Relaxed crystal structures

GeP3 (R-3m), relaxed in PBE:
{"group": "R-3m", "cell": {"a": 7.115, "c": 10.024}, "sites": [["Ge", "6c", 0, 0, 0.2373], ["P", "18h", 0.1584, 0.8416, 0.5541]]}

KFe2P2 (I4/mmm), relaxed in PBE:
{"group": "I4/mmm", "cell": {"a": 3.792, "c": 12.753}, "sites": [["K", "2a", 0, 0, 0], ["Fe", "4d", 0, 0.5, 0.25], ["P", "4e", 0, 0, 0.3354]]}

V2P (Pnma), relaxed in PBE:
{"group": "Pnma", "cell": {"a": 6.176, "b": 3.269, "c": 7.558}, "sites": [["V", "4c", 0.0407, 0.25, 0.6672], ["V", "4c", 0.1396, 0.25, 0.0587], ["P", "4c", 0.7522, 0.25, 0.1422]]}

VCrP (Pnma), relaxed in PBE:
{"group": "Pnma", "cell": {"a": 6.337, "b": 3.143, "c": 7.263}, "sites": [["V", "4c", 0.0325, 0.25, 0.6542], ["Cr", "4c", 0.1396, 0.25, 0.0642], ["P", "4c", 0.763, 0.25, 0.1415]]}

Ti4P3 (I-43d), relaxed in PBE:
{"group": "I-43d", "cell": {"a": 7.425}, "sites": [["Ti", "16c", 0.0691, 0.0691, 0.0691], ["P", "12a", 0.375, 0, 0.25]]}

Ti3V2P3 (P63/mcm), relaxed in PBE:
{"group": "P6_3/mcm", "cell": {"a": 7.152, "c": 4.925}, "sites": [["V", "4d", "1/3", "2/3", 0], ["Ti", "6g", 0.2571, 0, 0.25], ["P", "6g", 0.6112, 0, 0.25]]}
